Relaxed structures from a DFT study of Ni on Cu's site at the extrinsic stacking fault on (111) in Cu (Fm-3m)

They can include metastable forms and reference structures, such as a clean host or a free molecule. Learned potentials proposed many of the starting structures, and made any amorphous part.

A guest at one site (Cu155Ni), relaxed in r2SCAN:
156
Lattice="7.5852 -4.3793 0 0 8.7586 0 0 0 26.8477" pbc="T T T"
Cu 5.057 -2.92 2.06
Cu 1.264 -0.73 2.06
Cu 3.792 -0.73 2.06
Cu 6.321 -0.73 2.06
Cu 0 1.46 2.06
Cu 2.528 1.46 2.061
Cu 5.057 1.46 2.06
Cu 1.264 3.649 2.06
Cu 3.793 3.649 2.06
Cu 6.321 3.649 2.06
Cu 0 5.839 2.06
Cu 2.528 5.839 2.06
Cu 6.321 -3.649 4.124
Cu 2.528 -1.459 4.125
Cu 5.056 -1.46 4.124
Cu 1.264 0.73 4.124
Cu 3.793 0.73 4.124
Cu 6.321 0.73 4.124
Cu 0 2.919 4.125
Cu 2.528 2.919 4.124
Cu 5.057 2.919 4.125
Cu 1.264 5.109 4.124
Cu 3.793 5.109 4.124
Cu 0 7.299 4.124
Cu 3.793 -2.19 6.19
Cu 6.321 -2.19 6.19
Cu 0 0 6.189
Cu 2.528 0 6.19
Cu 5.057 0 6.189
Cu 1.265 2.189 6.19
Cu 3.792 2.189 6.19
Cu 6.321 2.19 6.19
Cu 0 4.379 6.19
Cu 2.528 4.38 6.189
Cu 5.057 4.379 6.19
Cu 1.264 6.569 6.19
Cu 5.057 -2.92 8.253
Cu 1.264 -0.729 8.253
Cu 3.793 -0.729 8.253
Cu 6.321 -0.73 8.253
Cu 0.001 1.459 8.253
Cu 2.528 1.46 8.255
Cu 5.056 1.459 8.253
Cu 1.266 3.649 8.253
Cu 3.791 3.649 8.253
Cu 6.321 3.649 8.253
Cu 0 5.839 8.253
Cu 2.528 5.84 8.253
Cu 6.323 -3.648 10.321
Cu 5.054 -1.458 10.321
Cu 7.583 -1.459 10.32
Cu 1.271 0.734 10.329
Cu 3.786 0.734 10.329
Cu 6.319 0.731 10.321
Cu 2.528 2.911 10.329
Cu 5.059 2.921 10.32
Cu 1.264 5.106 10.321
Cu 3.793 5.106 10.321
Cu 0.002 7.3 10.321
Cu 2.528 7.296 10.32
Cu 5.057 -2.92 12.387
Cu 1.27 -0.719 12.387
Cu 3.786 -0.719 12.387
Cu 6.321 -0.73 12.387
Cu 0.013 1.46 12.387
Ni 2.528 1.46 12.387
Cu 5.044 1.46 12.387
Cu 1.27 3.639 12.387
Cu 3.786 3.639 12.387
Cu 6.321 3.649 12.387
Cu 0 5.839 12.387
Cu 2.528 5.839 12.387
Cu 2.528 0.008 14.444
Cu 1.271 2.186 14.444
Cu 3.786 2.186 14.444
Cu 3.793 -2.187 14.452
Cu 6.323 -2.191 14.452
Cu 5.059 -0.001 14.453
Cu 6.319 2.188 14.452
Cu 0.002 4.378 14.452
Cu 2.528 4.382 14.453
Cu 5.054 4.378 14.452
Cu 7.583 4.378 14.453
Cu 1.264 6.572 14.452
Cu 5.057 -2.92 16.52
Cu 1.266 -0.73 16.52
Cu 3.791 -0.73 16.52
Cu 6.321 -0.73 16.52
Cu 0.001 1.461 16.52
Cu 2.528 1.46 16.518
Cu 5.056 1.461 16.52
Cu 1.264 3.648 16.52
Cu 3.793 3.648 16.52
Cu 6.321 3.65 16.52
Cu 0 5.839 16.52
Cu 2.528 5.839 16.52
Cu 6.321 -3.65 18.583
Cu 2.528 -1.46 18.584
Cu 5.057 -1.46 18.583
Cu 1.265 0.73 18.583
Cu 3.792 0.73 18.583
Cu 6.321 0.73 18.583
Cu 0 2.92 18.584
Cu 2.528 2.919 18.583
Cu 5.057 2.92 18.584
Cu 1.264 5.109 18.583
Cu 3.793 5.109 18.583
Cu 0 7.299 18.583
Cu 3.793 -2.189 20.649
Cu 6.321 -2.19 20.649
Cu 0 0 20.648
Cu 2.528 0 20.649
Cu 5.057 0 20.648
Cu 1.264 2.19 20.649
Cu 3.793 2.19 20.649
Cu 6.321 2.189 20.649
Cu 0 4.38 20.649
Cu 2.528 4.379 20.648
Cu 5.056 4.38 20.649
Cu 1.264 6.569 20.649
Cu 5.057 -2.92 22.713
Cu 1.264 -0.73 22.713
Cu 3.793 -0.73 22.713
Cu 6.321 -0.73 22.713
Cu 0 1.46 22.713
Cu 2.528 1.46 22.712
Cu 5.057 1.46 22.713
Cu 1.264 3.649 22.713
Cu 3.792 3.649 22.713
Cu 6.321 3.649 22.713
Cu 0 5.839 22.713
Cu 2.528 5.839 22.713
Cu 6.321 -3.649 24.778
Cu 2.528 -1.46 24.778
Cu 5.057 -1.46 24.778
Cu 1.264 0.73 24.778
Cu 3.792 0.73 24.778
Cu 6.321 0.73 24.778
Cu 0 2.919 24.778
Cu 2.528 2.919 24.778
Cu 5.057 2.919 24.778
Cu 1.264 5.109 24.778
Cu 3.793 5.109 24.778
Cu 0 7.299 24.778
Cu 3.793 -2.19 26.843
Cu 6.321 -2.19 26.843
Cu 0 0 26.843
Cu 2.528 0 26.843
Cu 5.057 0 26.843
Cu 1.264 2.19 26.843
Cu 3.792 2.19 26.843
Cu 6.321 2.19 26.843
Cu 0 4.379 26.843
Cu 2.528 4.379 26.843
Cu 5.057 4.379 26.843
Cu 1.264 6.569 26.843

A guest at one site (Cu155Ni), relaxed in r2SCAN:
156
Lattice="7.5852 -4.3793 0 0 8.7586 0 0 0 26.8477" pbc="T T T"
Cu 5.057 -2.92 2.061
Cu 1.264 -0.73 2.061
Cu 3.793 -0.73 2.061
Cu 6.321 -0.73 2.061
Cu 0 1.46 2.061
Cu 2.528 1.46 2.061
Cu 5.057 1.459 2.061
Cu 1.264 3.65 2.061
Cu 3.792 3.65 2.061
Cu 6.321 3.649 2.061
Cu 0 5.839 2.061
Cu 2.529 5.839 2.061
Cu 6.321 -3.65 4.125
Cu 2.529 -1.46 4.125
Cu 5.058 -1.46 4.125
Cu 1.264 0.73 4.125
Cu 3.793 0.73 4.125
Cu 6.321 0.73 4.126
Cu 0 2.92 4.125
Cu 2.528 2.92 4.125
Cu 5.056 2.919 4.125
Cu 1.264 5.11 4.125
Cu 3.793 5.109 4.126
Cu 0 7.299 4.125
Cu 3.793 -2.189 6.189
Cu 6.323 -2.191 6.191
Cu 0 0 6.19
Cu 2.528 0 6.19
Cu 5.057 -0.001 6.189
Cu 1.264 2.19 6.19
Cu 3.79 2.188 6.191
Cu 6.32 2.19 6.189
Cu 0 4.38 6.189
Cu 2.528 4.38 6.189
Cu 5.057 4.379 6.189
Cu 1.264 6.572 6.191
Cu 5.058 -2.92 8.252
Cu 1.264 -0.722 8.259
Cu 3.793 -0.73 8.252
Cu 6.322 -0.731 8.252
Cu 0.007 1.456 8.259
Cu 2.522 1.456 8.259
Cu 5.055 1.459 8.252
Cu 1.264 3.65 8.252
Cu 3.791 3.648 8.252
Cu 6.321 3.649 8.252
Cu 0 5.841 8.252
Cu 2.528 5.841 8.252
Cu 6.332 -3.648 10.319
Cu 2.521 -1.451 10.319
Cu 5.054 -1.458 10.319
Ni 1.264 0.73 10.321
Cu 3.781 0.731 10.319
Cu 6.321 0.73 10.319
Cu 0.005 2.909 10.319
Cu 2.524 2.909 10.319
Cu 5.06 2.921 10.319
Cu 1.264 5.106 10.319
Cu 3.793 5.109 10.319
Cu 0.007 7.308 10.319
Cu 5.058 -2.92 12.384
Cu 1.264 -0.722 12.377
Cu 3.793 -0.73 12.384
Cu 6.322 -0.731 12.384
Cu 0.006 1.456 12.377
Cu 2.522 1.456 12.377
Cu 5.055 1.459 12.384
Cu 1.264 3.65 12.384
Cu 3.791 3.648 12.384
Cu 6.321 3.649 12.384
Cu 0 5.841 12.384
Cu 2.528 5.841 12.384
Cu 6.323 -2.191 14.449
Cu 3.79 2.188 14.449
Cu 1.264 6.572 14.449
Cu 3.793 -2.189 14.451
Cu 0 0 14.451
Cu 2.528 0 14.451
Cu 5.057 -0.001 14.451
Cu 1.264 2.19 14.451
Cu 6.32 2.19 14.451
Cu 0.001 4.38 14.451
Cu 2.528 4.38 14.451
Cu 5.057 4.379 14.451
Cu 5.057 -2.919 16.52
Cu 1.264 -0.729 16.52
Cu 3.793 -0.73 16.521
Cu 6.32 -0.73 16.52
Cu 0.001 1.459 16.52
Cu 2.528 1.459 16.52
Cu 5.057 1.46 16.52
Cu 1.264 3.65 16.521
Cu 3.793 3.649 16.52
Cu 6.321 3.649 16.521
Cu 0 5.839 16.52
Cu 2.528 5.839 16.52
Cu 6.321 -3.649 18.584
Cu 2.528 -1.46 18.584
Cu 5.057 -1.46 18.585
Cu 1.264 0.73 18.585
Cu 3.793 0.73 18.584
Cu 6.321 0.73 18.585
Cu 0 2.92 18.584
Cu 2.529 2.92 18.584
Cu 5.057 2.92 18.585
Cu 1.264 5.109 18.585
Cu 3.793 5.109 18.585
Cu 0 7.299 18.584
Cu 3.792 -2.189 20.649
Cu 6.321 -2.19 20.649
Cu 0 0 20.649
Cu 2.528 0 20.649
Cu 5.057 0 20.649
Cu 1.264 2.19 20.649
Cu 3.792 2.19 20.649
Cu 6.321 2.19 20.649
Cu 0 4.379 20.649
Cu 2.528 4.379 20.649
Cu 5.057 4.379 20.649
Cu 1.264 6.569 20.649
Cu 5.057 -2.92 22.714
Cu 1.264 -0.729 22.714
Cu 3.792 -0.73 22.714
Cu 6.321 -0.73 22.714
Cu 0 1.46 22.714
Cu 2.528 1.46 22.714
Cu 5.057 1.46 22.714
Cu 1.264 3.649 22.714
Cu 3.792 3.649 22.714
Cu 6.321 3.649 22.714
Cu 0 5.839 22.714
Cu 2.528 5.839 22.714
Cu 6.321 -3.649 24.779
Cu 2.528 -1.46 24.779
Cu 5.057 -1.46 24.778
Cu 1.264 0.73 24.779
Cu 3.793 0.73 24.779
Cu 6.321 0.73 24.779
Cu 0 2.919 24.779
Cu 2.528 2.919 24.779
Cu 5.057 2.92 24.778
Cu 1.264 5.109 24.778
Cu 3.793 5.109 24.779
Cu 0 7.299 24.779
Cu 3.793 -2.19 26.843
Cu 6.321 -2.19 26.844
Cu 0 0 26.844
Cu 2.528 0 26.844
Cu 5.057 0 26.843
Cu 1.264 2.19 26.844
Cu 3.793 2.19 26.844
Cu 6.321 2.19 26.843
Cu 0 4.379 26.843
Cu 2.528 4.379 26.843
Cu 5.057 4.379 26.843
Cu 1.264 6.569 26.844

A guest at one site (Cu155Ni), relaxed in r2SCAN:
156
Lattice="7.5852 -4.3793 0 0 8.7586 0 0 0 26.8477" pbc="T T T"
Cu 5.057 -2.92 2.062
Cu 1.264 -0.73 2.062
Cu 3.793 -0.73 2.062
Cu 6.322 -0.73 2.061
Cu 0 1.46 2.062
Cu 2.528 1.46 2.062
Cu 5.057 1.46 2.062
Cu 1.264 3.649 2.062
Cu 3.792 3.649 2.062
Cu 6.32 3.649 2.061
Cu 0 5.839 2.062
Cu 2.528 5.84 2.061
Cu 6.321 -3.65 4.125
Cu 2.528 -1.457 4.128
Cu 5.057 -1.46 4.125
Cu 1.264 0.73 4.127
Cu 3.792 0.73 4.127
Cu 6.321 0.729 4.125
Cu 0.002 2.918 4.128
Cu 2.528 2.919 4.127
Cu 5.055 2.918 4.128
Cu 1.265 5.11 4.125
Cu 3.792 5.11 4.125
Cu -0.001 7.299 4.125
Cu 3.793 -2.187 6.189
Cu 6.323 -2.191 6.189
Cu 2.528 0.007 6.197
Cu 5.058 -0.001 6.188
Cu 1.27 2.186 6.197
Cu 3.786 2.186 6.197
Cu 6.319 2.188 6.189
Cu 0.002 4.379 6.189
Cu 2.528 4.381 6.188
Cu 5.054 4.379 6.189
Cu 7.583 4.378 6.188
Cu 1.264 6.571 6.189
Cu 5.057 -2.92 8.25
Cu 6.321 -0.73 8.25
Ni 2.528 1.46 8.247
Cu 6.321 3.65 8.25
Cu 0 5.839 8.25
Cu 2.528 5.839 8.25
Cu 1.27 -0.719 8.25
Cu 3.786 -0.719 8.25
Cu 0.012 1.46 8.25
Cu 5.045 1.46 8.25
Cu 1.27 3.639 8.25
Cu 3.787 3.639 8.25
Cu 6.323 -3.648 10.317
Cu 5.055 -1.459 10.317
Cu 7.583 -1.459 10.317
Cu 1.271 0.734 10.307
Cu 3.785 0.734 10.307
Cu 6.319 0.731 10.317
Cu 2.528 2.911 10.307
Cu 5.059 2.921 10.317
Cu 1.264 5.107 10.317
Cu 3.793 5.107 10.317
Cu 0.002 7.3 10.317
Cu 2.528 7.297 10.317
Cu 5.057 -2.92 12.383
Cu 1.263 -0.728 12.383
Cu 3.793 -0.728 12.383
Cu 6.322 -0.73 12.383
Cu 0.001 1.458 12.383
Cu 2.528 1.46 12.38
Cu 5.056 1.458 12.383
Cu 1.266 3.649 12.383
Cu 3.791 3.649 12.383
Cu 6.32 3.649 12.383
Cu 0 5.839 12.383
Cu 2.528 5.84 12.383
Cu 3.793 -2.19 14.451
Cu 6.321 -2.19 14.451
Cu -0.001 0 14.452
Cu 2.528 0 14.451
Cu 5.057 0 14.452
Cu 1.265 2.189 14.451
Cu 3.792 2.189 14.451
Cu 6.321 2.19 14.451
Cu 0 4.379 14.451
Cu 2.528 4.38 14.452
Cu 5.057 4.379 14.451
Cu 1.264 6.569 14.451
Cu 5.057 -2.92 16.522
Cu 1.264 -0.73 16.521
Cu 3.792 -0.73 16.521
Cu 6.321 -0.73 16.522
Cu 0 1.46 16.521
Cu 2.528 1.46 16.521
Cu 5.057 1.46 16.521
Cu 1.264 3.649 16.521
Cu 3.793 3.649 16.521
Cu 6.321 3.649 16.522
Cu 0 5.839 16.522
Cu 2.528 5.839 16.522
Cu 6.321 -3.649 18.585
Cu 2.528 -1.46 18.585
Cu 5.057 -1.459 18.585
Cu 1.264 0.73 18.584
Cu 3.793 0.73 18.584
Cu 6.321 0.73 18.585
Cu 0 2.919 18.585
Cu 2.528 2.92 18.584
Cu 5.057 2.919 18.585
Cu 1.264 5.109 18.585
Cu 3.792 5.109 18.585
Cu 0 7.299 18.585
Cu 3.793 -2.19 20.65
Cu 6.321 -2.19 20.65
Cu 2.528 0 20.65
Cu 1.265 2.189 20.65
Cu 3.792 2.189 20.65
Cu 6.321 2.19 20.65
Cu 0 4.379 20.65
Cu 5.057 4.379 20.65
Cu 1.264 6.569 20.65
Cu 0 0 20.65
Cu 5.057 0 20.65
Cu 2.528 4.379 20.65
Cu 5.057 -2.92 22.715
Cu 1.264 -0.73 22.715
Cu 3.792 -0.73 22.715
Cu 6.321 -0.73 22.714
Cu 0 1.46 22.715
Cu 2.528 1.46 22.715
Cu 5.057 1.46 22.715
Cu 1.264 3.649 22.715
Cu 3.793 3.649 22.715
Cu 6.321 3.649 22.714
Cu 0 5.839 22.715
Cu 2.528 5.839 22.714
Cu 6.321 -3.65 24.779
Cu 2.528 -1.46 24.78
Cu 5.057 -1.46 24.779
Cu 1.264 0.73 24.78
Cu 3.793 0.73 24.78
Cu 6.321 0.73 24.779
Cu 0 2.92 24.78
Cu 2.528 2.92 24.78
Cu 5.057 2.92 24.78
Cu 1.264 5.109 24.779
Cu 3.792 5.109 24.779
Cu 0 7.299 24.779
Cu 3.793 -2.189 26.844
Cu 6.321 -2.19 26.844
Cu 0 0 26.845
Cu 2.528 0 26.844
Cu 5.057 0 26.845
Cu 1.264 2.19 26.844
Cu 3.792 2.19 26.844
Cu 6.321 2.189 26.844
Cu 0 4.379 26.844
Cu 2.528 4.38 26.845
Cu 5.056 4.379 26.844
Cu 1.264 6.569 26.844

A guest at one site (Cu155Ni), relaxed in r2SCAN:
156
Lattice="7.5852 -4.3793 0 0 8.7586 0 0 0 26.8477" pbc="T T T"
Cu 2.528 0.007 0.006
Cu 1.271 2.186 0.006
Cu 3.786 2.186 0.006
Cu 5.057 -2.92 2.059
Cu 1.27 -0.72 2.059
Cu 3.787 -0.72 2.059
Cu 6.321 -0.73 2.059
Cu 0.012 1.46 2.059
Ni 2.528 1.46 2.059
Cu 5.045 1.46 2.059
Cu 1.27 3.639 2.059
Cu 3.787 3.639 2.059
Cu 6.321 3.649 2.059
Cu 0 5.839 2.059
Cu 2.528 5.839 2.059
Cu 6.323 -3.648 4.12
Cu 5.054 -1.459 4.12
Cu 7.583 -1.459 4.121
Cu 1.271 0.734 4.111
Cu 3.786 0.734 4.111
Cu 6.319 0.731 4.12
Cu 2.528 2.912 4.111
Cu 5.058 2.92 4.121
Cu 1.264 5.107 4.12
Cu 3.793 5.107 4.12
Cu 0.002 7.3 4.12
Cu 2.528 7.297 4.121
Cu 3.792 -2.19 6.184
Cu 6.321 -2.189 6.184
Cu 0.002 0.001 6.181
Cu 2.528 0 6.182
Cu 5.054 0.001 6.181
Cu 1.264 2.19 6.182
Cu 3.792 2.19 6.182
Cu 6.321 2.19 6.184
Cu -0.001 4.379 6.184
Cu 2.528 4.377 6.181
Cu 5.057 4.379 6.184
Cu 1.265 6.568 6.184
Cu 5.057 -2.92 8.247
Cu 1.265 -0.73 8.247
Cu 3.792 -0.73 8.247
Cu 6.32 -0.729 8.247
Cu 0 1.46 8.247
Cu 2.528 1.46 8.247
Cu 5.056 1.46 8.247
Cu 1.264 3.649 8.247
Cu 3.793 3.649 8.247
Cu 6.322 3.65 8.247
Cu 0 5.839 8.247
Cu 2.528 5.838 8.247
Cu 6.321 -3.649 10.317
Cu 2.528 -1.46 10.317
Cu 5.056 -1.46 10.317
Cu 1.264 0.73 10.317
Cu 3.792 0.73 10.317
Cu 6.321 0.73 10.317
Cu 0 2.92 10.317
Cu 2.528 2.919 10.317
Cu 5.057 2.92 10.317
Cu 1.264 5.109 10.317
Cu 3.793 5.109 10.317
Cu 0.001 7.299 10.317
Cu 5.057 -2.92 12.385
Cu 1.264 -0.73 12.386
Cu 3.792 -0.73 12.386
Cu 6.321 -0.73 12.385
Cu 0 1.46 12.386
Cu 2.528 1.46 12.385
Cu 5.057 1.46 12.386
Cu 1.264 3.649 12.386
Cu 3.793 3.649 12.386
Cu 6.321 3.65 12.385
Cu 0 5.839 12.385
Cu 2.528 5.839 12.385
Cu 3.793 -2.19 14.453
Cu 6.321 -2.19 14.453
Cu 0 0 14.454
Cu 2.528 0.001 14.454
Cu 5.056 0 14.454
Cu 1.265 2.189 14.454
Cu 3.792 2.189 14.454
Cu 6.321 2.19 14.453
Cu 0 4.379 14.453
Cu 2.528 4.379 14.454
Cu 5.057 4.379 14.453
Cu 1.264 6.569 14.453
Cu 5.057 -2.92 16.524
Cu 1.264 -0.73 16.524
Cu 3.792 -0.73 16.524
Cu 6.321 -0.73 16.523
Cu 0 1.46 16.524
Cu 2.528 1.46 16.525
Cu 5.057 1.46 16.524
Cu 1.264 3.649 16.524
Cu 3.793 3.649 16.524
Cu 6.321 3.649 16.523
Cu 0 5.839 16.524
Cu 2.528 5.839 16.523
Cu 6.321 -3.65 18.587
Cu 2.528 -1.46 18.588
Cu 5.057 -1.46 18.587
Cu 1.264 0.73 18.588
Cu 3.793 0.73 18.588
Cu 6.321 0.73 18.587
Cu 0 2.92 18.588
Cu 2.528 2.92 18.588
Cu 5.057 2.92 18.588
Cu 1.264 5.109 18.587
Cu 3.792 5.109 18.587
Cu 0 7.299 18.587
Cu 3.793 -2.189 20.652
Cu 6.321 -2.19 20.652
Cu 0 0 20.653
Cu 2.528 0 20.653
Cu 5.057 0 20.653
Cu 1.264 2.19 20.653
Cu 3.793 2.19 20.653
Cu 6.321 2.189 20.652
Cu 0.001 4.379 20.652
Cu 2.528 4.38 20.653
Cu 5.056 4.379 20.652
Cu 1.264 6.569 20.652
Cu 5.057 -2.92 22.717
Cu 1.264 -0.729 22.717
Cu 3.793 -0.729 22.717
Cu 6.322 -0.73 22.717
Cu 0 1.459 22.717
Cu 2.528 1.46 22.717
Cu 5.056 1.459 22.717
Cu 1.265 3.649 22.717
Cu 3.792 3.649 22.717
Cu 6.32 3.649 22.717
Cu 0 5.839 22.717
Cu 2.528 5.84 22.717
Cu 6.321 -3.65 24.781
Cu 2.528 -1.457 24.784
Cu 5.057 -1.46 24.781
Cu 1.264 0.73 24.783
Cu 3.792 0.73 24.783
Cu 6.321 0.729 24.781
Cu 0.002 2.918 24.784
Cu 2.528 2.919 24.783
Cu 5.054 2.918 24.784
Cu 1.265 5.11 24.781
Cu 3.792 5.11 24.781
Cu -0.001 7.299 24.781
Cu 3.793 -2.187 26.845
Cu 6.323 -2.191 26.845
Cu 5.059 -0.001 26.844
Cu 6.319 2.188 26.845
Cu 0.002 4.379 26.845
Cu 2.528 4.381 26.844
Cu 5.055 4.379 26.845
Cu 7.583 4.378 26.844
Cu 1.264 6.571 26.845

A guest at one site (Cu155Ni), relaxed in r2SCAN:
156
Lattice="7.5852 -4.3793 0 0 8.7586 0 0 0 26.8477" pbc="T T T"
Cu 1.258 -0.726 2.048
Cu 0 1.452 2.048
Cu 6.327 3.653 2.048
Cu 5.055 -2.919 2.057
Cu 3.791 -0.728 2.057
Cu 6.32 -0.732 2.057
Cu 2.53 1.461 2.057
Cu 5.059 1.461 2.057
Cu 1.265 3.647 2.057
Cu 3.794 3.651 2.057
Cu 0 5.837 2.057
Cu 2.526 5.84 2.057
Cu 6.321 -3.65 4.118
Cu 2.526 -1.458 4.117
Cu 5.056 -1.46 4.12
Cu 1.264 0.73 4.118
Cu 3.793 0.73 4.12
Cu 6.321 0.729 4.12
Cu 0 2.917 4.117
Cu 2.529 2.919 4.12
Cu 5.059 2.921 4.117
Cu 1.264 5.109 4.12
Cu 3.792 5.11 4.12
Cu 0 7.299 4.118
Cu 3.792 -2.189 6.184
Cu 6.321 -2.19 6.184
Cu 0 0 6.184
Cu 2.528 0 6.184
Cu 5.057 0 6.184
Cu 1.264 2.189 6.184
Cu 3.793 2.19 6.184
Cu 6.321 2.19 6.184
Cu 0 4.378 6.184
Cu 2.528 4.379 6.184
Cu 5.057 4.38 6.184
Cu 1.264 6.569 6.184
Cu 5.057 -2.919 8.248
Cu 1.264 -0.73 8.248
Cu 3.792 -0.729 8.248
Cu 6.321 -0.73 8.248
Cu 0 1.46 8.248
Cu 2.529 1.46 8.248
Cu 5.057 1.46 8.248
Cu 1.265 3.649 8.248
Cu 3.793 3.65 8.248
Cu 6.321 3.649 8.248
Cu 0 5.839 8.248
Cu 2.528 5.839 8.248
Cu 6.321 -3.649 10.318
Cu 2.528 -1.46 10.317
Cu 5.057 -1.46 10.318
Cu 1.264 0.73 10.318
Cu 3.793 0.73 10.318
Cu 6.321 0.73 10.318
Cu 0 2.92 10.317
Cu 2.529 2.919 10.318
Cu 5.057 2.919 10.317
Cu 1.264 5.109 10.318
Cu 3.793 5.109 10.318
Cu 0 7.299 10.318
Cu 5.057 -2.92 12.386
Cu 1.264 -0.73 12.386
Cu 3.792 -0.73 12.386
Cu 6.321 -0.73 12.386
Cu 0 1.46 12.386
Cu 2.528 1.46 12.386
Cu 5.057 1.46 12.386
Cu 1.264 3.649 12.386
Cu 3.793 3.65 12.386
Cu 6.321 3.65 12.386
Cu 0 5.839 12.386
Cu 2.528 5.839 12.386
Cu 3.792 -2.19 14.454
Cu 6.321 -2.19 14.455
Cu 0 0 14.456
Cu 2.528 0 14.455
Cu 5.057 0 14.455
Cu 1.264 2.19 14.455
Cu 3.793 2.19 14.454
Cu 6.321 2.19 14.455
Cu 0 4.379 14.454
Cu 2.528 4.379 14.455
Cu 5.057 4.379 14.455
Cu 1.264 6.569 14.455
Cu 5.057 -2.92 16.525
Cu 1.264 -0.73 16.525
Cu 3.793 -0.73 16.524
Cu 6.321 -0.73 16.524
Cu 0 1.46 16.525
Cu 2.528 1.46 16.525
Cu 5.057 1.46 16.524
Cu 1.264 3.649 16.524
Cu 3.793 3.649 16.524
Cu 6.321 3.649 16.525
Cu 0 5.839 16.525
Cu 2.529 5.839 16.524
Cu 6.321 -3.649 18.588
Cu 2.529 -1.46 18.588
Cu 5.057 -1.46 18.588
Cu 1.264 0.73 18.588
Cu 3.792 0.729 18.588
Cu 6.321 0.73 18.588
Cu 0 2.92 18.588
Cu 2.528 2.92 18.588
Cu 5.056 2.919 18.588
Cu 1.265 5.11 18.588
Cu 3.793 5.109 18.588
Cu 0 7.299 18.588
Cu 3.794 -2.19 20.653
Cu 6.321 -2.19 20.654
Cu 0 0 20.654
Cu 2.528 0 20.654
Cu 5.057 0 20.653
Cu 1.264 2.19 20.654
Cu 3.792 2.189 20.653
Cu 6.321 2.19 20.654
Cu 0 4.38 20.653
Cu 2.528 4.379 20.653
Cu 5.057 4.379 20.654
Cu 1.264 6.569 20.654
Cu 5.059 -2.921 22.719
Cu 1.264 -0.73 22.719
Cu 3.793 -0.73 22.716
Cu 6.321 -0.729 22.716
Cu 0 1.46 22.719
Cu 2.526 1.458 22.719
Cu 5.056 1.46 22.716
Cu 1.264 3.65 22.716
Cu 3.792 3.649 22.716
Cu 6.321 3.65 22.719
Cu 0 5.842 22.719
Cu 2.529 5.839 22.716
Cu 6.327 -3.653 24.79
Cu 2.53 -1.461 24.78
Cu 5.059 -1.461 24.781
Cu 1.258 0.726 24.79
Cu 3.791 0.728 24.781
Cu 6.321 0.732 24.781
Cu 0 2.922 24.78
Cu 2.526 2.919 24.781
Cu 5.055 2.919 24.78
Cu 1.265 5.112 24.781
Cu 3.794 5.108 24.781
Cu 0 7.306 24.79
Cu 3.793 -2.19 26.842
Cu 6.327 -2.2 26.842
Ni 0 0 26.842
Cu 2.517 0 26.842
Cu 5.057 0 26.842
Cu 1.258 2.179 26.842
Cu 3.793 2.19 26.842
Cu 6.327 2.2 26.842
Cu 0 4.379 26.842
Cu 2.528 4.379 26.842
Cu 5.069 4.379 26.842
Cu 1.258 6.579 26.842
